Relaxed structures from a DFT study of the midpoint of the slip by 1/3[1-100] on (0001) in a random hcp Ru0.75Re0.25 alloy

They can include metastable forms and reference structures, such as a clean host or a free molecule. Learned potentials proposed many of the starting structures, and made any amorphous part.

The alloy (18 Re and 54 Ru atoms), relaxed in r2SCAN with the slip held at 50% of its length:
72
Lattice="8.1696 -4.7167 0 0 9.4335 0 -0.6808 -0.3931 12.9828" pbc="T T T"
Ru 6.152 0.376 1.249
Re 4.769 2.739 1.244
Re 2.04 2.752 1.157
Ru 3.394 5.121 1.249
Ru 6.131 5.112 1.247
Ru 4.762 -1.945 1.264
Ru 7.465 -1.945 1.279
Re 0.681 0.379 1.254
Ru 3.393 0.364 1.26
Ru 7.5 2.767 1.255
Ru 0.687 5.121 1.273
Ru 2.033 7.455 1.268
Re 4.766 1.171 3.34
Re 0.681 3.535 3.349
Ru 7.489 -3.535 3.367
Ru 3.4 -1.184 3.372
Ru 6.121 -1.163 3.375
Ru 2.042 1.185 3.367
Ru 7.489 1.184 3.366
Re 3.405 3.545 3.358
Ru 6.135 3.538 3.372
Ru 2.053 5.874 3.367
Ru 4.766 5.888 3.366
Ru 0.675 8.265 3.382
Ru 4.766 -1.968 5.497
Ru 7.474 -1.963 5.503
Ru 0.673 0.406 5.514
Ru 3.41 0.386 5.51
Ru 6.132 0.394 5.516
Re 4.766 2.736 5.515
Re 7.495 2.749 5.503
Ru 2.042 2.754 5.515
Re 0.691 5.109 5.5
Ru 3.411 5.124 5.522
Ru 6.126 5.111 5.493
Ru 2.044 7.461 5.501
Re 2.043 1.18 7.649
Ru 7.478 -3.529 7.679
Re 3.407 -1.187 7.671
Ru 6.124 -1.174 7.679
Ru 4.779 1.178 7.661
Ru 7.5 1.184 7.687
Ru 0.671 3.539 7.663
Ru 3.41 3.531 7.672
Ru 6.133 3.54 7.661
Ru 2.041 5.889 7.666
Ru 4.766 5.896 7.676
Re 0.673 8.253 7.661
Ru 4.757 -1.973 9.821
Ru 7.485 -1.971 9.816
Re 0.663 0.402 9.832
Ru 3.421 0.389 9.793
Ru 6.131 0.395 9.809
Ru 4.771 2.745 9.812
Re 2.023 2.755 9.825
Ru 7.479 2.759 9.812
Ru 0.697 5.112 9.803
Re 3.407 5.113 9.809
Ru 6.124 5.102 9.82
Ru 2.052 7.475 9.807
Re 3.398 -1.167 11.925
Ru 6.125 -1.17 11.904
Ru 2.049 1.161 11.899
Ru 4.762 1.159 11.938
Ru 7.5 1.164 11.915
Ru 3.42 3.541 11.93
Ru 6.12 3.545 11.932
Ru 0.647 3.554 11.924
Ru 2.062 5.921 11.918
Re 4.768 5.876 11.95
Ru 0.684 8.234 11.92
Re 7.479 -3.516 11.973

The alloy (18 Re and 54 Ru atoms), relaxed in r2SCAN with the slip held at 50% of its length:
72
Lattice="8.1696 -4.7167 0 0 9.4335 0 0 -0.7861 12.9843" pbc="T T T"
Ru 4.082 0.824 1.044
Ru 6.786 -3.962 1.09
Ru 2.761 -1.569 1.089
Ru 5.43 -1.554 1.09
Re 1.361 0.762 1.116
Ru 6.818 0.803 1.052
Re 5.495 3.12 1.083
Ru 8.161 3.143 1.057
Ru 0.003 3.15 1.084
Re 2.669 3.15 1.082
Ru 1.34 5.522 1.068
Ru 4.104 5.473 1.092
Re 5.456 0.758 3.341
Re 4.094 3.173 3.35
Ru 8.159 -3.907 3.381
Ru 4.091 -1.583 3.413
Ru 6.809 -1.567 3.416
Ru 2.742 0.793 3.383
Re 1.328 3.135 3.422
Ru 6.822 3.158 3.391
Ru 0.013 5.482 3.394
Ru 2.702 5.478 3.396
Ru 5.458 5.509 3.413
Ru 1.348 7.871 3.385
Ru 5.445 -2.36 5.519
Ru 8.156 -2.363 5.512
Ru 1.353 0.013 5.517
Ru 4.093 -0.003 5.499
Ru 6.814 0.009 5.503
Re 5.441 2.342 5.497
Ru 2.735 2.357 5.489
Re 1.382 4.718 5.509
Ru 4.085 4.733 5.516
Ru 6.807 4.717 5.514
Re 0.002 7.07 5.472
Ru 2.716 7.065 5.502
Ru 6.803 -1.566 7.64
Re 2.722 0.788 7.634
Ru 5.461 0.79 7.63
Ru 1.356 3.142 7.642
Ru 4.086 3.14 7.65
Ru 6.814 3.143 7.638
Re 1.354 7.857 7.63
Ru 8.162 -3.923 7.657
Re 4.085 -1.575 7.651
Ru 0.005 5.507 7.658
Ru 2.729 5.494 7.658
Ru 5.447 5.504 7.654
Ru 5.439 -2.363 9.819
Ru 8.159 -2.358 9.805
Re 1.348 0.005 9.819
Ru 4.098 0.001 9.79
Ru 6.815 -0.003 9.823
Ru 5.457 2.347 9.805
Re 2.699 2.362 9.817
Ru 8.165 2.364 9.787
Ru 1.378 4.716 9.817
Re 4.085 4.725 9.803
Ru 6.802 4.71 9.82
Ru 2.733 7.081 9.814
Ru 2.702 0.79 11.943
Ru 5.463 0.783 11.929
Ru 1.35 3.15 11.949
Ru 6.806 3.144 11.945
Ru 0.006 5.51 11.932
Ru 1.364 7.846 11.94
Re 8.168 -3.918 11.981
Re 4.071 -1.565 11.969
Ru 6.809 -1.573 11.952
Ru 4.098 3.126 11.954
Ru 2.743 5.506 11.957
Re 5.434 5.503 11.986

The alloy (18 Re and 54 Ru atoms), relaxed in r2SCAN with the slip held at 50% of its length:
72
Lattice="8.1696 -4.7167 0 0 9.4335 0 0.6808 -0.3931 12.9825" pbc="T T T"
Ru 2.731 -1.568 1.082
Ru 5.444 -1.567 1.092
Ru 8.175 -1.57 1.114
Re 1.35 0.789 1.117
Ru 4.087 0.789 1.105
Ru 6.819 0.782 1.091
Re 2.712 3.146 1.113
Re 5.458 3.133 1.116
Ru 8.166 3.147 1.11
Ru 1.364 5.509 1.11
Ru 4.081 5.493 1.113
Ru 6.789 5.498 1.113
Ru 8.156 -3.159 3.212
Ru 5.431 -3.134 3.201
Ru 1.396 -0.776 3.23
Ru 4.089 -0.801 3.187
Ru 6.8 -0.77 3.216
Ru 2.727 1.549 3.235
Re 5.446 1.546 3.211
Ru 8.151 1.559 3.203
Re 1.357 3.94 3.247
Ru 6.832 3.959 3.242
Ru 2.724 6.28 3.198
Re 4.085 3.958 3.278
Ru 3.398 -1.958 5.503
Ru 4.766 0.368 5.513
Ru 7.496 0.392 5.545
Ru 0.652 2.743 5.527
Ru 3.383 2.739 5.541
Re 6.102 2.744 5.484
Re 2.074 5.123 5.512
Re 0.671 7.456 5.495
Ru 7.523 -4.31 5.561
Ru 6.141 -1.993 5.551
Ru 2.019 0.421 5.552
Ru 4.804 5.14 5.556
Re 4.761 -1.184 7.638
Ru 7.488 -1.166 7.637
Re 3.414 1.182 7.613
Ru 6.138 1.186 7.633
Ru 2.036 3.536 7.65
Ru 7.482 3.524 7.63
Ru 0.693 5.9 7.638
Ru 3.404 5.896 7.636
Re 2.029 8.251 7.621
Ru 6.134 -3.538 7.659
Ru 0.676 1.192 7.669
Ru 4.769 3.522 7.662
Ru 3.413 -1.961 9.785
Ru 6.12 -1.966 9.783
Re 2.028 0.397 9.815
Ru 4.781 0.392 9.775
Ru 7.492 0.391 9.786
Ru 6.139 2.738 9.782
Ru 0.677 2.756 9.782
Re 3.381 2.756 9.806
Ru 2.056 5.109 9.779
Re 4.762 5.12 9.766
Ru 7.486 5.1 9.793
Ru 0.672 7.471 9.771
Re 4.756 -1.178 11.948
Ru 7.493 -1.174 11.945
Re 0.675 1.196 11.95
Ru 3.4 1.176 11.923
Ru 7.491 3.54 11.949
Ru 0.684 5.899 11.947
Ru 3.413 5.896 11.941
Ru 6.14 1.177 11.962
Ru 2.036 3.542 11.966
Ru 4.778 3.53 11.954
Re 6.115 5.892 11.959
Ru 2.032 8.239 11.952

The alloy (18 Re and 54 Ru atoms), relaxed in r2SCAN with the slip held at 50% of its length:
72
Lattice="8.1696 -4.7167 0 0 9.4335 0 -0.6808 0.3931 12.9834" pbc="T T T"
Ru 2.731 -1.57 1.111
Ru 5.437 -1.567 1.119
Re 1.349 0.778 1.101
Ru 4.093 0.775 1.11
Ru 6.816 0.779 1.085
Ru 0.003 3.145 1.103
Re 2.701 3.148 1.069
Re 5.463 3.131 1.102
Ru 1.368 5.516 1.121
Ru 4.086 5.51 1.085
Ru 6.801 5.504 1.099
Ru -0.011 7.864 1.109
Ru 4.081 -0.783 3.248
Ru 0.001 1.576 3.225
Ru 2.726 1.57 3.235
Re 1.357 3.948 3.24
Re 4.09 3.939 3.232
Ru -0.004 6.297 3.243
Ru 5.445 6.284 3.249
Ru 1.349 8.644 3.246
Ru 6.81 -0.78 3.256
Re 5.453 1.553 3.27
Ru 6.813 3.923 3.257
Ru 2.733 6.281 3.258
Ru 6.831 -3.916 5.348
Ru 5.457 -1.568 5.347
Ru 1.34 0.809 5.322
Ru -0.017 3.126 5.349
Ru 2.725 3.158 5.326
Ru 4.079 0.782 5.396
Ru 6.828 0.76 5.353
Re 5.433 3.125 5.392
Re 1.389 5.506 5.384
Ru 4.094 5.511 5.366
Re 0 7.851 5.372
Ru 2.703 7.871 5.366
Re 2.06 1.97 7.599
Ru 6.161 4.315 7.635
Re 0.679 9.033 7.645
Ru 4.749 -2.735 7.683
Ru 7.478 -2.733 7.673
Re 3.42 -0.409 7.68
Ru 6.092 -0.367 7.684
Ru 4.791 1.976 7.702
Ru 7.48 1.96 7.7
Ru 0.688 4.311 7.652
Ru 3.413 4.308 7.662
Ru 2.013 6.672 7.68
Re 3.396 5.899 9.749
Ru 2.058 -1.168 9.786
Ru 4.755 -1.184 9.816
Ru 7.487 -1.175 9.777
Re 0.671 1.186 9.776
Ru 3.414 1.172 9.782
Ru 6.133 1.177 9.797
Re 2.024 3.536 9.77
Ru 4.777 3.531 9.788
Ru 7.486 3.548 9.777
Ru 0.693 5.894 9.793
Ru 6.116 5.885 9.78
Re 7.484 -2.738 11.919
Re 3.387 -0.389 11.93
Ru 6.132 -0.39 11.92
Ru 2.036 1.961 11.92
Ru 4.777 1.961 11.941
Ru 7.494 1.968 11.913
Ru 0.671 4.329 11.924
Ru 3.419 4.315 11.931
Ru 6.126 4.33 11.907
Ru 2.054 6.685 11.919
Re 4.758 6.678 11.948
Ru 0.676 9.024 11.928

The alloy (18 Re and 54 Ru atoms), relaxed in r2SCAN with the slip held at 50% of its length:
72
Lattice="8.1696 -4.7167 0 0 9.4335 0 0 0.7861 12.9832" pbc="T T T"
Ru 5.44 -1.573 1.067
Ru 8.165 -1.574 1.086
Re 1.353 0.781 1.085
Ru 4.087 0.781 1.081
Ru 6.818 0.777 1.06
Re 2.706 3.147 1.053
Re 5.456 3.132 1.099
Ru 8.168 3.149 1.078
Ru 1.371 5.516 1.093
Ru 4.087 5.509 1.064
Ru 6.795 5.507 1.08
Ru 2.73 7.86 1.078
Ru 4.081 -0.785 3.23
Re 5.464 1.547 3.233
Ru 0 1.566 3.216
Ru 2.718 1.569 3.249
Ru 8.163 1.578 3.242
Re 1.352 3.943 3.237
Re 4.082 3.944 3.249
Ru 6.817 3.934 3.244
Ru 5.438 6.283 3.244
Ru 6.81 -0.773 3.254
Ru 2.74 6.275 3.257
Ru 1.358 8.655 3.258
Ru 5.445 -1.576 5.361
Ru 8.158 -1.575 5.371
Ru 1.363 0.799 5.384
Ru 4.074 0.785 5.388
Ru 6.824 0.789 5.395
Ru 2.732 3.137 5.369
Re 5.442 3.125 5.404
Re 1.373 5.501 5.399
Ru 4.092 5.516 5.392
Ru 6.803 5.507 5.371
Re 0.01 7.864 5.394
Ru 2.716 7.861 5.394
Ru 8.131 -3.137 7.467
Re 4.109 -0.794 7.484
Ru 6.814 -0.796 7.48
Re 2.754 1.546 7.545
Ru 5.457 1.544 7.474
Ru 1.347 3.894 7.461
Ru 4.094 3.928 7.519
Ru 6.805 3.951 7.504
Ru 0.019 6.301 7.514
Ru 2.689 6.307 7.516
Ru 5.463 6.326 7.493
Re 1.341 8.664 7.531
Ru 6.809 -3.168 9.808
Ru 2.753 -0.789 9.795
Ru 5.44 -0.796 9.814
Ru 8.161 -0.768 9.805
Re 1.33 1.576 9.785
Ru 4.13 1.605 9.821
Ru 6.788 1.589 9.821
Re 2.684 3.939 9.779
Ru 5.479 3.924 9.84
Ru 8.155 3.914 9.807
Ru 1.377 6.289 9.846
Re 4.071 6.273 9.757
Re 5.435 -2.367 11.919
Ru 1.363 -0.011 11.935
Re 4.075 0.005 11.91
Ru 6.806 0.002 11.918
Re 0.004 2.368 11.9
Ru 2.701 2.36 11.912
Ru 5.459 2.357 11.94
Ru 1.358 4.72 11.926
Ru 4.084 4.706 11.925
Ru 6.813 4.72 11.928
Ru 0.001 7.076 11.936
Ru 2.746 7.081 11.907

The alloy (18 Re and 54 Ru atoms), relaxed in r2SCAN with the slip held at 50% of its length:
72
Lattice="8.1696 -4.7167 0 0 9.4335 0 0.6808 0.3931 12.9831" pbc="T T T"
Re 2.71 3.142 1.043
Ru 5.436 -1.58 1.07
Ru 8.172 -1.573 1.072
Re 1.347 0.784 1.086
Ru 4.083 0.787 1.078
Ru 6.816 0.781 1.059
Re 5.455 3.134 1.063
Ru 8.163 3.141 1.083
Ru 1.372 5.518 1.086
Ru 4.098 5.5 1.073
Ru 6.797 5.513 1.083
Ru 2.728 7.867 1.096
Ru 8.171 -3.145 3.204
Ru 4.086 -0.788 3.22
Ru 6.807 -0.775 3.216
Re 5.463 1.545 3.207
Ru 2.719 1.569 3.228
Ru 8.163 1.573 3.204
Re 1.351 3.943 3.219
Re 4.08 3.949 3.215
Ru 6.816 3.934 3.239
Ru 2.742 6.273 3.226
Ru 5.443 6.281 3.21
Ru 1.354 8.659 3.234
Ru 5.447 -1.576 5.378
Ru 8.154 -1.572 5.385
Ru 1.355 0.803 5.385
Ru 4.087 0.777 5.386
Ru 6.814 0.782 5.39
Ru 2.72 3.147 5.372
Re 5.443 3.125 5.367
Re 8.18 3.144 5.374
Re 1.375 5.505 5.386
Ru 4.093 5.519 5.401
Ru 6.808 5.508 5.401
Ru 2.724 7.855 5.371
Ru 8.17 -3.146 7.536
Re 4.079 -0.793 7.531
Ru 6.804 -0.78 7.52
Re 2.723 1.58 7.525
Ru 5.459 1.571 7.503
Ru 8.175 1.573 7.514
Ru 1.363 3.921 7.524
Ru 4.09 3.935 7.513
Ru 6.807 3.933 7.514
Ru 2.728 6.277 7.531
Ru 5.443 6.292 7.522
Re 1.352 8.654 7.532
Ru 5.446 -1.558 9.635
Ru 8.171 -1.553 9.624
Ru 4.118 0.776 9.613
Ru 6.815 0.768 9.629
Ru 5.453 3.122 9.602
Ru 8.151 3.16 9.625
Ru 1.37 5.509 9.619
Re 4.053 5.499 9.645
Ru 2.72 7.868 9.637
Re 1.362 0.777 9.68
Re 2.722 3.169 9.692
Ru 6.798 5.483 9.654
Re 6.133 -2.778 11.942
Ru 7.462 -0.405 11.942
Ru 3.374 1.932 11.919
Re 0.67 1.998 11.929
Ru 6.127 1.968 11.942
Ru 4.795 4.311 11.926
Ru 0.683 6.678 11.941
Ru 2.052 -0.432 11.984
Re 4.74 -0.374 11.952
Ru 2.015 4.342 11.956
Ru 7.522 4.345 11.965
Ru 3.44 6.718 11.954

The alloy (18 Re and 54 Ru atoms), relaxed in r2SCAN with the slip held at 50% of its length:
72
Lattice="8.1696 -4.7167 0 0 9.4335 0 -0.6808 -0.3931 12.9818" pbc="T T T"
Ru 3.43 0.395 1.228
Re 6.162 0.355 1.232
Ru 7.47 2.773 1.237
Re 0.696 5.077 1.205
Ru 4.739 -1.96 1.254
Ru 7.475 -1.968 1.265
Ru 0.668 0.405 1.255
Ru 2.038 2.756 1.251
Re 4.775 2.787 1.257
Ru 3.42 5.106 1.275
Ru 6.104 5.098 1.262
Ru 2.042 7.473 1.286
Ru 2.048 1.178 3.349
Re 7.482 -3.553 3.364
Ru 3.404 -1.175 3.378
Ru 6.119 -1.182 3.353
Ru 4.766 1.177 3.358
Ru 7.498 1.169 3.362
Re 0.68 3.543 3.36
Re 3.405 3.546 3.365
Ru 6.131 3.546 3.373
Ru 2.044 5.887 3.377
Ru 4.763 5.904 3.376
Ru 0.669 8.25 3.362
Ru 4.766 -1.966 5.496
Ru 7.491 -1.958 5.518
Ru 0.688 0.394 5.482
Re 3.378 0.388 5.506
Re 6.15 0.377 5.486
Ru 2.042 2.739 5.512
Ru 7.487 2.748 5.525
Re 4.777 2.779 5.512
Ru 0.671 5.092 5.494
Ru 3.419 5.113 5.523
Ru 6.113 5.119 5.504
Ru 2.04 7.479 5.523
Ru 7.482 -3.539 7.655
Re 3.407 -1.169 7.66
Ru 6.123 -1.177 7.679
Ru 2.035 1.166 7.682
Ru 4.771 1.188 7.665
Re 7.486 1.163 7.679
Ru 0.676 3.538 7.662
Ru 3.413 3.547 7.665
Ru 6.125 3.549 7.677
Ru 2.045 5.883 7.671
Ru 4.761 5.899 7.691
Re 0.68 8.266 7.651
Ru 4.765 -1.962 9.812
Ru 7.49 -1.974 9.791
Ru 0.686 0.397 9.819
Ru 3.389 0.396 9.811
Ru 6.117 0.392 9.8
Ru 2.042 2.743 9.79
Re 7.484 2.741 9.827
Ru 4.767 2.761 9.816
Ru 0.687 5.104 9.809
Re 3.413 5.117 9.826
Ru 6.134 5.115 9.812
Re 2.051 7.469 9.844
Ru 7.484 -3.513 11.904
Ru 3.422 -1.194 11.905
Ru 6.154 -1.187 11.904
Re 2.043 1.193 11.934
Re 7.503 1.186 11.927
Ru 0.673 3.508 11.879
Ru 3.381 3.524 11.925
Ru 6.112 3.577 11.922
Ru 4.79 5.915 11.923
Ru 4.745 1.184 11.953
Ru 2.028 5.866 11.968
Re 0.691 8.243 11.978

The alloy (18 Re and 54 Ru atoms), relaxed in r2SCAN with the slip held at 50% of its length:
72
Lattice="8.1696 -4.7167 0 0 9.4335 0 0 -0.7861 12.9839" pbc="T T T"
Ru 6.808 -3.934 1.099
Ru 2.717 -1.577 1.09
Ru 5.435 -1.554 1.062
Ru 1.362 0.802 1.082
Ru 4.062 0.787 1.063
Re 6.785 0.759 1.098
Re 5.455 3.138 1.114
Ru 0.007 3.182 1.06
Ru 2.716 3.157 1.054
Re 1.387 5.484 1.114
Ru 4.104 5.49 1.066
Ru 0.012 7.845 1.071
Re 8.166 -3.945 3.393
Ru 4.103 -1.588 3.404
Ru 6.811 -1.615 3.375
Ru 2.739 0.807 3.371
Ru 5.428 0.793 3.381
Re 1.347 3.134 3.38
Re 4.082 3.158 3.392
Ru 6.815 3.18 3.391
Ru 0.003 5.522 3.388
Ru 2.726 5.474 3.401
Ru 5.433 5.497 3.418
Ru 1.357 7.873 3.386
Ru 5.453 -2.356 5.498
Ru 1.363 0.003 5.498
Re 4.067 -0.01 5.491
Re 6.817 -0.018 5.47
Ru 0.006 2.365 5.507
Ru 2.725 2.361 5.498
Re 5.453 2.381 5.501
Ru 8.164 2.358 5.518
Ru 1.354 4.701 5.503
Ru 4.095 4.718 5.522
Ru 6.807 4.726 5.507
Ru 2.719 7.076 5.522
Ru 8.159 -3.93 7.622
Re 4.091 -1.558 7.624
Ru 5.451 0.797 7.631
Ru 1.355 3.141 7.645
Ru 4.092 3.151 7.644
Ru 2.726 5.49 7.643
Re 1.361 7.873 7.641
Ru 6.804 -1.575 7.654
Ru 2.717 0.779 7.66
Re 8.167 0.768 7.667
Ru 6.803 3.16 7.654
Ru 5.448 5.502 7.659
Ru 5.439 -2.355 9.824
Ru 1.357 0.013 9.828
Ru 4.073 0.001 9.793
Ru 6.796 -0.01 9.799
Ru 0 2.351 9.805
Ru 2.716 2.356 9.804
Ru 5.455 2.369 9.815
Re 8.162 2.355 9.794
Ru 1.378 4.7 9.815
Re 4.097 4.716 9.811
Ru 6.814 4.721 9.822
Re 2.738 7.078 9.818
Ru 4.083 -1.559 11.943
Ru 6.813 -1.576 11.94
Ru 5.454 0.797 11.948
Ru 1.345 3.137 11.928
Ru 4.094 3.142 11.938
Re 0.007 5.491 11.95
Ru 5.449 5.501 11.949
Ru 8.157 -3.922 11.956
Re 2.734 0.788 11.959
Ru 6.797 3.152 11.964
Ru 2.717 5.498 11.972
Re 1.376 7.852 11.975

The alloy (18 Re and 54 Ru atoms), relaxed in r2SCAN with the slip held at 50% of its length:
72
Lattice="8.1696 -4.7167 0 0 9.4335 0 0.6808 -0.3931 12.9841" pbc="T T T"
Ru 6.809 -3.92 1.105
Ru 5.441 -1.569 1.104
Ru 8.167 -1.566 1.117
Ru 1.361 0.792 1.102
Ru 4.075 0.794 1.098
Re 6.802 0.765 1.12
Ru 2.734 3.144 1.117
Ru 8.169 3.148 1.093
Re 5.456 3.158 1.101
Re 1.362 5.481 1.124
Ru 4.09 5.49 1.114
Ru 2.722 7.86 1.086
Re 8.151 -3.181 3.24
Ru 5.451 -3.125 3.2
Ru 4.083 -0.786 3.218
Ru 6.812 -0.819 3.227
Ru 2.708 1.589 3.195
Ru 5.421 1.576 3.236
Ru 8.176 1.569 3.201
Re 1.386 3.932 3.242
Ru 6.817 3.95 3.21
Ru 2.715 6.279 3.208
Ru 1.365 8.637 3.209
Re 4.095 3.951 3.275
Ru 3.417 -1.956 5.534
Ru 2.049 0.396 5.516
Re 4.74 0.36 5.509
Re 7.479 0.39 5.472
Ru 0.675 2.781 5.526
Re 6.136 2.803 5.503
Ru 2.034 5.097 5.52
Ru 0.665 7.471 5.539
Ru 6.136 -1.997 5.553
Ru 3.418 2.721 5.555
Ru 4.793 5.128 5.556
Ru 7.479 5.108 5.554
Re 2.049 -1.171 7.619
Re 4.776 -1.162 7.623
Ru 7.493 -1.167 7.637
Ru 0.668 1.184 7.647
Ru 3.401 1.166 7.64
Ru 6.124 1.195 7.626
Ru 7.481 3.536 7.646
Re 0.678 5.883 7.641
Ru 3.406 5.888 7.649
Ru 2.033 3.53 7.652
Ru 4.771 3.541 7.657
Ru 6.126 5.892 7.667
Ru 7.5 -4.315 9.789
Re 3.418 -1.961 9.795
Ru 6.12 -1.959 9.794
Ru 2.045 0.402 9.791
Ru 4.754 0.392 9.784
Ru 7.475 0.383 9.788
Ru 0.679 2.745 9.764
Ru 3.396 2.748 9.78
Ru 6.135 2.764 9.784
Ru 2.055 5.09 9.789
Re 4.779 5.108 9.782
Re 0.669 7.467 9.785
Ru 6.132 -3.537 11.943
Ru 4.764 -1.166 11.946
Ru 7.494 -1.189 11.946
Re 3.412 1.181 11.94
Ru 2.027 3.529 11.946
Ru 7.477 3.559 11.946
Re 0.686 5.881 11.921
Ru 0.673 1.189 11.963
Ru 6.132 1.193 11.96
Ru 4.77 3.535 11.955
Ru 3.406 5.885 11.958
Re 2.052 8.243 11.951

The alloy (18 Re and 54 Ru atoms), relaxed in r2SCAN with the slip held at 50% of its length:
72
Lattice="8.1696 -4.7167 0 0 9.4335 0 -0.6808 0.3931 12.9848" pbc="T T T"
Ru 6.804 -3.919 1.108
Ru 2.724 -1.567 1.097
Ru 5.438 -1.571 1.112
Ru 1.361 0.788 1.106
Ru 4.082 0.785 1.096
Re 6.81 0.761 1.114
Ru 2.723 3.137 1.091
Ru -0.003 3.154 1.11
Re 5.457 3.165 1.099
Re 1.366 5.479 1.114
Ru 4.096 5.505 1.091
Ru -0.007 7.865 1.088
Ru 5.439 -3.138 3.246
Ru 4.082 -0.786 3.247
Ru 2.729 1.576 3.219
Re 4.09 3.942 3.246
Ru 6.81 3.945 3.244
Ru -0.002 6.276 3.229
Ru 2.724 6.279 3.247
Ru 1.356 8.637 3.229
Ru 6.802 -0.793 3.254
Re 0 1.563 3.26
Ru 5.443 1.577 3.253
Re 1.367 3.928 3.274
Ru 1.4 0.764 5.321
Ru 6.802 -3.916 5.356
Ru 2.71 -1.556 5.352
Ru 5.427 -1.57 5.356
Re 4.062 0.758 5.357
Re 6.818 0.767 5.378
Ru 2.757 3.125 5.358
Ru -0.01 3.151 5.371
Re 5.462 3.193 5.35
Ru 1.335 5.481 5.356
Ru 4.1 5.496 5.375
Ru -0.013 7.891 5.365
Re 0.671 -0.357 7.641
Re 3.409 -0.39 7.646
Ru 4.802 1.96 7.635
Ru 7.476 -2.758 7.671
Ru 6.122 -0.405 7.696
Re 7.493 1.945 7.67
Ru 2.018 1.962 7.674
Ru 0.684 4.324 7.678
Ru 3.402 4.339 7.682
Ru 6.124 4.335 7.673
Ru 2.044 6.675 7.67
Ru 4.759 6.684 7.692
Ru 6.131 -3.53 9.793
Re 2.05 -1.175 9.772
Ru 4.758 -1.178 9.803
Ru 7.491 -1.182 9.783
Ru 0.676 1.191 9.791
Ru 3.39 1.18 9.766
Ru 6.119 1.175 9.786
Ru 2.036 3.536 9.787
Ru 4.773 3.543 9.78
Re 7.49 3.526 9.755
Ru 0.696 5.882 9.795
Re 3.413 5.894 9.771
Ru 4.77 -2.75 11.919
Ru 7.479 -2.744 11.926
Ru 3.4 -0.38 11.92
Ru 6.129 -0.399 11.918
Re 2.052 1.962 11.918
Ru 4.769 1.98 11.922
Re 7.494 1.953 11.916
Ru 0.664 4.315 11.925
Ru 3.415 4.319 11.921
Ru 6.116 4.34 11.923
Ru 2.043 6.677 11.943
Re 0.695 9.03 11.951

The alloy (18 Re and 54 Ru atoms), relaxed in r2SCAN with the slip held at 50% of its length:
72
Lattice="8.1696 -4.7167 0 0 9.4335 0 0 0.7861 12.9844" pbc="T T T"
Ru 5.439 -1.573 1.074
Ru 1.36 0.787 1.075
Ru 4.075 0.78 1.07
Re 6.812 0.761 1.091
Ru 2.72 3.141 1.073
Ru 0 3.153 1.072
Re 5.458 3.17 1.095
Ru 8.166 3.151 1.066
Re 1.366 5.48 1.097
Ru 4.094 5.503 1.062
Ru 6.805 5.509 1.071
Ru 2.725 7.868 1.082
Ru 6.807 -0.795 3.241
Ru 2.728 1.57 3.208
Ru 5.44 1.57 3.232
Ru 6.806 3.945 3.235
Ru 0.004 6.28 3.238
Ru 2.726 6.278 3.243
Ru 5.445 6.293 3.244
Ru 1.359 8.644 3.237
Re 8.158 -3.157 3.252
Ru 4.088 -0.785 3.253
Re 1.363 3.931 3.267
Re 4.086 3.948 3.265
Ru 5.45 -1.571 5.382
Ru 1.37 0.795 5.362
Re 4.06 0.776 5.38
Re 6.827 0.778 5.396
Ru 0.003 3.144 5.385
Ru 2.731 3.134 5.4
Re 5.447 3.158 5.387
Ru 1.349 5.493 5.391
Ru 4.094 5.512 5.39
Ru 6.798 5.508 5.378
Ru 0.004 7.859 5.374
Ru 2.718 7.867 5.388
Ru 8.143 -3.175 7.47
Re 4.128 -0.792 7.471
Ru 6.814 -0.779 7.505
Ru 2.74 1.544 7.509
Ru 5.43 1.559 7.483
Ru 1.344 3.932 7.501
Ru 4.093 3.941 7.496
Ru 6.783 3.93 7.471
Ru 2.716 6.311 7.52
Ru 5.458 6.303 7.507
Re 1.35 8.673 7.475
Re 0.006 6.3 7.561
Re 8.134 3.959 9.738
Ru 6.823 -3.133 9.828
Re 2.763 -0.797 9.775
Ru 5.431 -0.786 9.823
Ru 1.359 1.567 9.831
Ru 4.074 1.577 9.815
Ru 6.802 1.559 9.828
Ru 0.02 3.924 9.796
Ru 5.466 3.93 9.812
Ru 2.689 3.953 9.809
Ru 1.361 6.285 9.848
Re 4.105 6.261 9.793
Ru 5.443 -2.354 11.91
Ru 8.167 -2.353 11.924
Re 1.377 -0.026 11.917
Ru 4.074 0.009 11.921
Ru 6.805 -0.008 11.93
Re 2.725 2.365 11.898
Ru 5.45 2.378 11.936
Ru 1.349 4.717 11.927
Ru 4.092 4.707 11.94
Ru 6.808 4.724 11.909
Re 0.005 7.074 11.925
Ru 2.73 7.071 11.922
